Relaxed crystal structures

Cs2Co2O5 (P-43m), relaxed in r2SCAN+U:
{"group": "P-43m", "cell": {"a": 7.369}, "sites": [["Cs", "4e", 0.6995, 0.6995, 0.6995], ["Co", "4e", 0.1498, 0.1498, 0.1498], ["O", "4e", 0.2841, 0.2841, 0.2841], ["O", "6f", 0.277, 0, 0]]}

KLaCoO4 (P4/nmm), relaxed in r2SCAN+U:
{"group": "P4/nmm", "origin": 2, "cell": {"a": 3.935, "c": 12.51}, "sites": [["K", "2c", 0.25, 0.25, 0.6036], ["La", "2c", 0.25, 0.25, 0.8869], ["Co", "2c", 0.25, 0.25, 0.2474], ["O", "4f", 0.75, 0.25, 0.2285], ["O", "2c", 0.25, 0.25, 0.0807], ["O", "2c", 0.25, 0.25, 0.3835]]}

KNaCoO3 (C2/c), relaxed in r2SCAN+U:
{"group": "C2/c", "cell": {"a": 5.595, "b": 10.947, "c": 5.274, "beta": 98.63}, "sites": [["K", "4e", 0, 0.7444, 0.25], ["Na", "4e", 0, 0.4223, 0.25], ["Co", "4e", 0, 0.0559, 0.25], ["O", "4e", 0, 0.2138, 0.25], ["O", "8f", 0.2076, 0.0372, 0.0036]]}

CsKCoO3 (P21/m), relaxed in r2SCANh:
{"group": "P2_1/m", "cell": {"a": 6.607, "b": 5.828, "c": 7.221, "beta": 120.69}, "sites": [["K", "2e", 0.42, 0.25, 0.2904], ["Cs", "2e", 0.1439, 0.25, 0.7004], ["Co", "2e", 0.819, 0.25, 0.9676], ["O", "2e", 0.7429, 0.25, 0.1651], ["O", "2e", 0.5838, 0.25, 0.7044], ["O", "2a", 0, 0, 0]]}
